Relaxed crystal structures

Al36(CN)N35 (Cm), relaxed in r2SCAN:
{"group": "Cm", "cell": {"a": 16.23, "b": 9.339, "c": 10.032, "beta": 90.24}, "sites": [["Al", "2a", 0, 0, 0], ["Al", "2a", 0.0005, 0, 0.4967], ["Al", "2a", 0.1113, 0, 0.25], ["Al", "2a", 0.1117, 0, 0.7497], ["Al", "2a", 0.3222, 0, 0.9978], ["Al", "2a", 0.3318, 0, 0.5109], ["Al", "2a", 0.4418, 0, 0.2874], ["Al", "2a", 0.4471, 0, 0.762], ["Al", "2a", 0.667, 0, 0.0007], ["Al", "2a", 0.6681, 0, 0.498], ["Al", "2a", 0.7785, 0, 0.2491], ["Al", "2a", 0.7785, 0, 0.75], ["Al", "4b", 0.0015, 0.3312, 0.5088], ["Al", "4b", 0.008, 0.3173, 0.9844], ["Al", "4b", 0.1106, 0.3334, 0.252], ["Al", "4b", 0.1146, 0.332, 0.7459], ["Al", "4b", 0.1665, 0.1668, 0.0005], ["Al", "4b", 0.1676, 0.1662, 0.4991], ["Al", "4b", 0.2781, 0.1652, 0.2524], ["Al", "4b", 0.2782, 0.1681, 0.7508], ["Al", "4b", 0.3338, 0.3329, 0.0003], ["Al", "4b", 0.3336, 0.3336, 0.4991], ["Al", "4b", 0.4453, 0.3302, 0.2505], ["Al", "4b", 0.4446, 0.3374, 0.7459], ["C", "2a", 0.4247, 0, 0.1023], ["N", "2a", 0.0002, 0, 0.3068], ["N", "2a", 0.0009, 0, 0.81], ["N", "2a", 0.111, 0, 0.0591], ["N", "2a", 0.1114, 0, 0.5592], ["N", "2a", 0.3284, 0, 0.3251], ["N", "2a", 0.3324, 0, 0.8096], ["N", "2a", 0.4449, 0, 0.5637], ["N", "2a", 0.4663, 0, 0.9884], ["N", "2a", 0.6676, 0, 0.308], ["N", "2a", 0.6675, 0, 0.81], ["N", "2a", 0.7785, 0, 0.5593], ["N", "2a", 0.7787, 0, 0.0592], ["N", "4b", 0.0018, 0.3309, 0.3196], ["N", "4b", 0.0042, 0.3236, 0.7965], ["N", "4b", 0.1123, 0.3319, 0.0607], ["N", "4b", 0.1139, 0.3335, 0.5584], ["N", "4b", 0.1668, 0.1666, 0.3095], ["N", "4b", 0.1679, 0.1659, 0.8106], ["N", "4b", 0.2754, 0.1693, 0.0606], ["N", "4b", 0.2776, 0.1691, 0.5627], ["N", "4b", 0.334, 0.3328, 0.3086], ["N", "4b", 0.3345, 0.3337, 0.8102], ["N", "4b", 0.4441, 0.3363, 0.558], ["N", "4b", 0.4456, 0.332, 0.0583]]}
